Relaxed surfaces of RbY3Pt8 (R3m)

Miller indices refer to the conventional cell with roughly a = 5.4 Å, c = 26.6 Å. A slab's termination, or an adsorbate's site, needn't be the most stable one. Unless it was free, the lattice is the bulk crystal's, which may come from another functional.

A (0001) slab (32 Pt, 4 Rb and 12 Y atoms), relaxed in r2SCAN with the first 26 atoms held:
48
Lattice="5.4527 0 0 0 9.4444 0 0 0 33.687" pbc="T T F"
Y 2.726 1.574 12.54
Y 0 6.296 12.54
Pt 0 1.546 14.026
Pt 1.388 3.949 14.026
Pt 4.065 3.949 14.026
Pt 2.726 6.268 14.026
Pt 1.339 8.671 14.026
Pt 4.114 8.671 14.026
Y 2.726 1.574 15.913
Y 0 6.296 15.913
Pt 0 0 16.337
Pt 2.726 4.722 16.337
Rb 0 3.148 16.844
Rb 2.726 7.87 16.844
Pt 1.341 0.774 18.655
Pt 4.111 0.774 18.655
Pt 2.726 3.173 18.655
Pt 1.385 5.497 18.655
Pt 4.068 5.497 18.655
Pt 0 7.895 18.655
Y 0 3.148 20.147
Y 2.726 7.87 20.147
Pt 2.726 1.574 20.791
Pt 0 6.296 20.791
Y 0 0 21.433
Y 2.726 4.722 21.433
Rb 0 0.007 7.428
Pt 2.726 0.018 9.819
Pt 1.325 7.086 9.841
Pt 4.128 7.086 9.841
Pt 1.387 2.306 9.857
Pt 4.065 2.306 9.857
Pt 0 4.76 9.858
Y 2.726 4.719 10.976
Y 0 9.44 11.158
Pt 0 3.147 11.928
Pt 2.726 7.875 11.923
Pt 1.349 2.383 22.93
Pt 4.103 2.383 22.93
Pt 1.377 7.095 22.942
Pt 4.076 7.095 22.942
Pt 2.726 9.433 22.908
Pt 0 4.715 22.987
Y 2.726 4.864 24.603
Y 0 9.381 24.613
Pt 0 3.012 25.183
Pt 2.726 7.985 25.173
Rb 2.726 1.611 27.028

A (10-11) slab (24 Pt, 3 Rb and 9 Y atoms), relaxed in r2SCAN with the first 12 atoms held:
36
Lattice="5.4527 0 0 -2.7264 9.0317 0 0 0 28.9878" pbc="T T F"
Pt 2.726 4.131 12.6
Y 0 8.359 13.45
Pt 1.341 2.166 13.76
Pt 4.111 2.166 13.76
Pt 2.726 6.506 13.807
Y 0 5.037 14.038
Pt 0 0.019 14.926
Y 2.726 4.045 15.812
Pt 0 2.571 16.048
Pt -1.388 6.91 16.09
Pt 1.388 6.91 16.09
Rb 2.726 0.792 16.388
Pt -0.048 3.387 8.423
Y 2.578 7.618 8.995
Pt 0.287 5.814 9.1
Pt 1.32 1.24 9.16
Pt 4.068 1.228 9.151
Y 2.715 4.022 9.302
Pt -0.045 8.216 10.26
Y -0.024 3.196 11.205
Pt -1.481 6.06 11.228
Pt 2.707 1.725 11.41
Pt 1.198 6.113 11.575
Rb 2.713 9.002 11.806
Pt -0.001 4.934 17.29
Y -0.001 0.317 18.34
Pt -0.001 7.388 18.377
Pt 1.373 2.932 18.489
Pt 4.076 2.935 18.492
Y 2.718 5.922 18.606
Pt 2.725 0.832 19.592
Y -0.007 5.022 20.316
Pt -1.44 7.683 20.55
Pt 2.719 3.951 20.589
Pt 1.406 7.678 20.57
Rb 0 1.504 22.054

A (11-29) slab (48 Pt, 6 Rb and 18 Y atoms), relaxed in r2SCAN with the first 29 atoms held:
72
Lattice="9.4444 0 0 -1.5741 12.0827 0 0 0 27.8332" pbc="T T F"
Rb 3.148 2.832 11.757
Pt 4.694 10.995 11.856
Pt 0.774 5.073 11.995
Pt 5.497 5.103 11.963
Y 7.87 7.109 11.986
Pt 1.574 7.583 12.422
Pt 2.375 10.089 12.842
Y 4.722 8.056 12.857
Pt 7.097 10.056 12.878
Pt 7.895 4.165 12.983
Y 1.574 0.301 13.134
Pt 4.722 0.614 13.421
Rb 7.87 0.987 13.764
Pt -0.028 9.15 13.863
Pt 5.497 3.228 14.002
Pt 0.774 3.257 13.97
Y 3.148 5.264 13.993
Pt 6.296 5.738 14.429
Pt 7.097 8.243 14.848
Y 0 6.21 14.864
Pt 2.375 8.21 14.884
Pt 3.173 2.32 14.99
Y 4.722 10.539 15.14
Pt 7.87 10.851 15.427
Rb 1.574 11.224 15.77
Pt 4.694 7.304 15.87
Pt 0.774 1.382 16.009
Pt 5.497 1.412 15.977
Y 7.87 3.418 16
Rb 7.112 4.945 7.445
Pt 5.602 9.32 7.999
Y 7.951 10.977 8.227
Pt 0.703 8.966 8.32
Pt 1.814 11.28 8.503
Y 4.622 11.845 8.748
Pt 8.438 1.545 8.94
Pt 4.191 1.77 9.056
Pt 7.901 7.887 9.149
Y 1.512 4.106 9.404
Pt 4.635 4.315 9.513
Pt 1.621 0.843 9.793
Y 3.215 8.782 9.766
Pt 0.732 6.807 9.891
Pt 5.517 6.942 10.006
Pt 6.302 9.446 10.484
Y 6.462 2.462 10.931
Pt 3.176 6.064 10.937
Y 0.12 9.877 10.903
Pt 7.272 11.918 10.944
Pt 2.327 11.934 10.972
Pt -0.015 2.525 11.347
Pt 1.549 3.943 16.366
Y 4.651 4.316 16.769
Pt 7.126 6.405 16.814
Pt 7.91 0.436 17.042
Pt 2.398 6.42 16.955
Y -0.375 8.809 17.272
Pt 3.226 8.967 17.478
Pt 0.005 5.546 17.798
Pt 3.926 11.515 17.851
Pt -0.666 11.793 18.058
Y 3.317 1.449 18.171
Pt 6.302 2.066 18.42
Pt 7.193 4.503 18.699
Y 4.974 7.053 18.674
Y -0.043 2.514 18.779
Pt 1.54 10.568 18.782
Pt 2.216 4.221 18.863
Pt 7.71 7.283 19.225
Pt 4.702 3.971 19.438
Rb 6.319 10.703 20.068
Rb 1.357 7.317 20.523

A (0001) slab (16 Pt, 2 Rb and 6 Y atoms), relaxed in r2SCAN with the first 12 atoms held:
24
Lattice="5.4527 0 0 -2.7264 4.7222 0 0 0 33.1805" pbc="T T F"
Y 2.726 1.574 12.54
Pt 0 1.546 14.026
Pt -1.388 3.949 14.026
Pt 1.388 3.949 14.026
Y 2.726 1.574 15.913
Pt 0 0 16.337
Rb 0 3.148 16.844
Pt 1.341 0.774 18.655
Pt 4.111 0.774 18.655
Pt 2.726 3.173 18.655
Y 0 3.148 20.147
Pt 2.726 1.574 20.791
Rb 0 0 7.468
Pt 2.726 0.037 9.829
Pt 1.396 2.342 9.829
Pt 4.057 2.342 9.829
Y 0 0 11.157
Pt 0 3.148 11.916
Y 0 0 21.347
Pt -1.345 2.372 22.912
Pt 1.345 2.372 22.912
Pt 0 4.701 22.912
Y 0 0 24.575
Pt 0 3.148 25.134

A (12-35) slab (56 Pt, 7 Rb and 21 Y atoms), relaxed in r2SCAN with the first 31 atoms held:
84
Lattice="9.4343 0 0 1.5757 14.3402 0 0 0 27.6247" pbc="T T F"
Pt 3.864 9.452 11.723
Pt 3.062 2.246 11.754
Pt 8.744 9.422 11.804
Y 1.671 5 12.103
Pt 6.301 10.711 12.179
Y 9.367 2.081 12.259
Pt 7.969 4.834 12.61
Pt 3.864 11.997 12.554
Pt 8.744 11.973 12.637
Rb 6.253 7.606 12.904
Pt 1.591 13.302 13.028
Y 4.851 4.65 13.173
Pt 2.289 0.295 13.416
Pt 3.062 7.429 13.446
Pt 7.169 0.265 13.497
Y 1.671 10.183 13.796
Pt 4.725 1.554 13.872
Y 9.367 7.264 13.952
Pt 2.289 2.84 14.247
Pt 7.169 2.816 14.329
Pt 7.969 10.018 14.302
Rb 6.253 12.79 14.597
Pt 9.449 4.145 14.721
Y 4.851 9.834 14.866
Pt 2.289 5.478 15.108
Pt 3.062 12.613 15.139
Pt 7.169 5.449 15.189
Y 9.529 1.026 15.488
Pt 4.725 6.737 15.565
Y 9.367 12.447 15.645
Pt 2.289 8.023 15.94
Rb 7.91 11.537 7.205
Pt 3.037 12.036 8.394
Y 6.261 3.401 8.54
Pt 4.491 6.711 8.514
Pt 10.303 13.464 8.548
Y 3.171 9.131 8.806
Pt 5.438 13.392 8.759
Pt 6.255 0.383 8.89
Y 1.51 6.052 8.993
Pt 9.713 8.805 9.194
Pt 3.91 1.658 9.272
Pt 8.627 1.701 9.331
Pt 1.494 3.008 9.778
Y 6.526 8.615 9.848
Pt 4.965 11.06 9.906
Pt 3.852 4.283 9.986
Pt 8.662 4.288 9.995
Y 3.167 14.282 10.15
Pt 6.286 5.573 10.429
Y 10.632 11.323 10.497
Pt 8.742 6.789 10.863
Pt 3.833 6.711 11.02
Pt 9.466 14.009 10.959
Y 6.5 13.519 11.309
Rb 6.216 2.396 11.352
Pt 1.574 8.084 11.391
Pt 6.401 0.822 15.984
Pt 7.111 8.008 15.998
Rb 4.767 3.593 16.205
Pt 9.436 9.39 16.459
Pt 1.551 3.416 16.738
Pt 2.338 10.614 16.723
Y 3.291 0.559 16.768
Pt 7.061 10.631 16.801
Y 9.409 6.049 17.086
Pt 4.735 11.949 17.231
Pt 2.297 13.157 17.644
Pt 6.4 6.057 17.748
Pt 7.168 13.151 17.748
Y 7.763 3.128 17.8
Pt 7.924 0.129 18.03
Y 3.245 5.793 18.002
Pt 0.812 1.424 18.294
Pt 5.497 1.448 18.482
Pt 1.217 8.068 18.458
Y 9.528 11.463 18.734
Pt 3.146 2.718 18.78
Y 7.696 8.412 18.766
Pt 0.763 4.241 19.061
Pt 5.44 4.087 19.174
Pt 6.944 10.966 19.432
Rb 3.942 9.543 19.587
Rb 4.886 13.979 20.481

A (11-20) slab (32 Pt, 4 Rb and 12 Y atoms), relaxed in r2SCAN with the first 20 atoms held:
48
Lattice="9.4444 0 0 3.1481 8.8935 0 0 0 26.8543" pbc="T T F"
Pt 4.747 1.78 12.064
Y 9.444 3.272 12.064
Pt 3.148 3.916 12.064
Y 6.296 4.558 12.064
Pt 10.99 6.045 12.064
Y 6.296 7.932 12.064
Pt 9.444 8.356 12.064
Rb 3.148 8.862 12.064
Pt 2.349 1.78 13.449
Pt 7.071 1.78 13.405
Pt 8.671 6.045 13.403
Pt 3.949 6.045 13.452
Pt 9.469 1.78 14.79
Y 4.722 3.272 14.79
Pt 7.87 3.916 14.79
Y 11.018 4.558 14.79
Pt 6.268 6.045 14.79
Y 11.018 7.932 14.79
Pt 4.722 8.356 14.79
Rb 7.87 8.862 14.79
Rb 6.787 8.113 6.924
Pt 2.518 2.071 8.182
Pt 9.129 6.197 8.226
Y 10.938 4.42 9.158
Pt 9.462 1.788 9.477
Y 4.727 3.119 9.456
Y 10.869 7.91 9.529
Pt 4.649 8.318 9.507
Pt 7.849 3.947 9.566
Pt 6.162 6.056 9.682
Pt 3.639 5.955 10.337
Pt 7.039 1.704 10.656
Pt 2.388 1.669 10.754
Pt 8.6 6.173 10.778
Pt 7.11 1.669 16.1
Pt 3.878 6.173 16.076
Pt 2.317 1.704 16.199
Pt 8.361 5.955 16.517
Pt 10.884 6.056 17.173
Pt 3.127 3.947 17.288
Y 6.147 7.91 17.325
Pt 9.371 8.318 17.347
Pt 4.74 1.788 17.377
Y 9.45 3.119 17.398
Y 6.216 4.42 17.696
Pt 4.407 6.197 18.629
Pt 7.24 2.071 18.672
Rb 11.509 8.113 19.93

A (11-29) slab (48 Pt, 6 Rb and 18 Y atoms), relaxed in r2SCAN with the first 26 atoms held:
72
Lattice="9.4444 0 0 -1.5741 12.0827 0 0 0 27.5976" pbc="T T F"
Pt 4.722 7.996 11.621
Rb 7.87 8.369 11.963
Pt 1.546 4.449 12.063
Y 4.722 0.563 12.193
Pt 0.774 10.639 12.17
Pt 5.497 10.61 12.202
Pt 7.87 1.037 12.629
Pt 8.671 3.543 13.048
Y 1.574 1.51 13.064
Pt 3.949 3.51 13.084
Pt 3.173 9.702 13.189
Y 6.296 5.838 13.34
Pt 0 6.15 13.627
Rb 3.148 6.523 13.97
Pt 6.268 2.604 14.07
Pt 0.774 8.764 14.209
Pt 5.497 8.794 14.177
Y 7.87 10.8 14.2
Pt 1.574 11.274 14.636
Pt 3.949 1.697 15.055
Pt 8.671 1.664 15.091
Y 4.722 11.747 15.07
Pt 7.895 7.856 15.196
Y 1.574 3.993 15.347
Pt 4.722 4.305 15.634
Rb 7.87 4.678 15.977
Rb 0.18 0.108 7.205
Rb 2.846 10.893 7.588
Pt 2.42 2.778 8.233
Y 4.777 4.457 8.404
Pt 7.083 2.34 8.518
Pt 1.573 8.074 8.494
Pt 8.024 4.693 8.707
Y 1.394 5.297 8.962
Pt 3.906 7.197 9.108
Pt -0.849 7.325 9.172
Pt 4.795 1.432 9.378
Y 6.193 9.406 9.599
Pt -0.07 9.866 9.637
Pt 7.065 0.189 10.056
Pt 6.294 6.266 10.082
Pt 2.363 0.374 10.166
Y 0.051 2.339 10.169
Pt 3.103 2.851 10.724
Y 6.37 3.336 11.11
Pt 3.976 5.358 11.087
Pt 7.896 11.571 11.114
Pt 8.641 5.395 11.155
Y 1.771 7.975 11.223
Pt 1.584 0.879 15.966
Pt 0.815 6.882 16.125
Y 3.125 8.908 16.132
Pt 5.47 6.948 16.166
Pt 6.264 9.504 16.588
Y -0.013 9.793 17.102
Pt 2.286 11.945 17.059
Pt 7.271 11.911 17.153
Pt 3.207 5.984 17.265
Y 5.985 2.217 17.565
Pt 0.054 2.491 17.586
Pt 4.756 11.291 17.889
Pt 0.839 4.953 18.077
Pt 5.632 5.222 18.214
Y 8.102 6.864 18.355
Pt 1.497 7.629 18.554
Y 1.765 0.806 18.794
Y 4.822 8.032 18.846
Pt 2.593 9.943 18.781
Pt 7.839 4.018 18.997
Pt 7.313 9.496 18.984
Pt 4.506 0.713 19.428
Rb 3.341 4.237 20.396

A (13-44) slab (64 Pt, 8 Rb and 24 Y atoms), relaxed in r2SCAN with the first 36 atoms held:
96
Lattice="10.8967 0 0 0.0175 16.3523 0 0 0 25.9006" pbc="T T F"
Rb 2.754 2.707 11.169
Y 8.086 2.785 11.197
Pt 1.417 11.749 11.475
Pt 4.08 11.823 11.501
Pt 9.534 11.819 11.5
Pt 6.747 11.889 11.525
Y 0.058 4.507 11.805
Y 5.333 4.623 11.846
Pt 10.801 1.42 12.137
Pt 0.077 9.519 12.106
Pt 5.517 1.326 12.152
Pt 5.361 9.582 12.178
Rb 0.043 14.517 12.454
Y 5.375 14.595 12.482
Pt 9.585 7.207 12.76
Pt 1.351 7.28 12.786
Pt 4.019 7.347 12.81
Pt 6.805 7.276 12.785
Y 2.604 0.08 13.132
Y 8.243 16.317 13.091
Pt 8.245 4.976 13.391
Pt 2.806 13.136 13.437
Pt 8.09 13.23 13.422
Pt 2.633 5.039 13.463
Rb 8.211 9.974 13.739
Y 2.646 10.052 13.767
Pt 6.856 2.664 14.045
Pt 4.077 2.734 14.07
Pt 9.519 2.738 14.072
Pt 1.29 2.804 14.095
Y 5.515 11.774 14.376
Y 10.79 11.89 14.417
Pt 5.517 0.433 14.677
Pt 10.801 0.497 14.748
Pt 0.077 8.593 14.723
Pt 5.361 8.687 14.707
Rb 8.445 11.079 7.259
Rb 5.443 7.265 7.419
Y 8.125 1.441 8.198
Pt 8.177 14.884 8.308
Y 2.701 1.777 8.36
Pt 2.664 14.452 8.418
Pt 2.417 7.011 8.555
Pt 8.424 7.285 8.708
Y 2.673 11.746 8.763
Pt 1.287 4.548 9.076
Pt 4.065 4.467 9.056
Pt 6.8 4.413 9.215
Pt 9.494 4.501 9.197
Y 5.624 13.709 9.214
Pt 5.458 2.201 9.442
Y 10.706 13.808 9.355
Pt 10.84 2.266 9.478
Pt 5.261 10.629 9.481
Pt 0.204 10.436 9.558
Y 10.882 7.41 9.802
Pt 1.354 16.329 10.126
Pt 4.124 16.285 10.125
Pt 9.487 0.07 10.227
Pt 6.804 16.346 10.246
Y 3.058 8.87 10.533
Y 7.853 9.114 10.66
Pt 2.726 5.922 10.916
Pt 8.126 5.923 10.939
Pt 8.085 14.092 10.91
Pt 2.854 14.149 10.997
Rb 5.512 5.477 14.947
Y 10.833 5.588 15.018
Pt 1.341 14.53 15.316
Pt 6.803 14.538 15.339
Pt 4.117 14.566 15.29
Pt 9.53 14.536 15.37
Pt 2.701 4.01 15.991
Pt 2.868 12.294 15.964
Pt 8.05 12.269 16.011
Y 2.802 7.392 16.067
Y 8.057 7.505 16.103
Pt 8.124 3.601 16.222
Pt 1.397 10.105 16.414
Pt 9.539 10.076 16.533
Y 8.102 0.67 16.562
Pt 4.088 10.087 16.575
Y 5.282 2.753 16.739
Pt 6.743 10.103 16.669
Y 0.087 2.7 16.786
Pt 5.431 7.734 17.239
Pt 10.871 7.743 17.171
Pt 5.579 16.125 17.229
Pt 10.657 16.299 17.277
Y 5.495 13.006 17.358
Pt 9.514 5.427 17.508
Pt 1.306 5.468 17.621
Pt 4.06 5.442 17.742
Pt 6.812 5.411 17.692
Rb 10.665 12.762 18.298
Rb 2.7 16.152 18.502

A (12-32) slab (48 Pt, 6 Rb and 18 Y atoms), relaxed in r2SCAN with the first 28 atoms held:
72
Lattice="10.8967 0 0 -2.711 11.8794 0 0 0 26.3384" pbc="T T F"
Rb 5.483 6.233 11.293
Y -0.082 6.314 11.312
Pt 5.517 1.227 11.488
Pt -0.096 1.297 11.552
Y 2.786 8.091 11.731
Y 8.061 8.211 11.759
Pt 8.245 4.967 12.42
Pt 2.633 5.059 12.394
Pt 1.417 10.878 12.389
Pt -1.363 10.95 12.405
Pt 4.08 10.954 12.406
Pt 6.747 11.023 12.423
Rb 2.754 1.857 13.062
Y 8.086 1.937 13.081
Pt 0.077 8.729 13.257
Pt 5.361 8.8 13.321
Y 0.058 3.714 13.5
Y 5.333 3.834 13.529
Pt 5.517 0.59 14.189
Pt -0.096 0.682 14.163
Pt -1.312 6.502 14.158
Pt 1.351 6.577 14.175
Pt 4.019 6.646 14.192
Pt 6.805 6.573 14.174
Rb 8.211 9.359 14.831
Y 2.646 9.439 14.85
Pt 8.245 4.352 15.026
Pt 2.633 4.423 15.09
Rb 8.177 10.467 6.993
Pt 0.247 10.32 8.334
Pt 5.18 10.289 8.266
Y -0.016 4.72 8.461
Y 5.45 4.833 8.612
Pt 5.472 1.641 8.908
Pt -0.007 1.869 8.851
Pt 6.796 7.802 9.024
Pt 4.013 7.864 9.038
Pt 1.313 7.742 9.128
Pt -1.382 7.725 9.15
Y 2.715 10.673 9.421
Pt 8.152 5.56 9.643
Pt 2.718 5.599 9.658
Y 8.37 0.7 9.809
Y 2.465 0.681 9.923
Pt 4.069 3.386 10.585
Pt 1.327 3.52 10.625
Pt 6.859 3.344 10.667
Pt 9.544 3.485 10.66
Pt -0.039 9.387 10.727
Pt 5.459 9.444 10.7
Y 5.544 11.145 15.181
Y -0.096 11.49 15.473
Pt 4.04 2.234 15.937
Pt 6.792 2.249 15.856
Pt 9.476 2.175 15.925
Pt 1.3 2.237 15.979
Pt 5.408 8.025 16.005
Pt -0.027 7.738 16.216
Pt 5.514 0.108 16.827
Y -0.077 4.837 16.841
Y 7.968 6.828 16.832
Pt 10.769 0.027 16.85
Y 2.83 6.813 16.9
Pt 1.367 9.733 17.282
Pt 4.076 9.802 17.405
Pt -1.349 9.731 17.471
Pt 8.297 4.006 17.637
Pt 6.73 9.787 17.561
Pt 2.442 4.168 17.681
Y 8.166 0.792 18.042
Rb 5.39 4.01 18.832
Rb 2.406 0.73 19.105
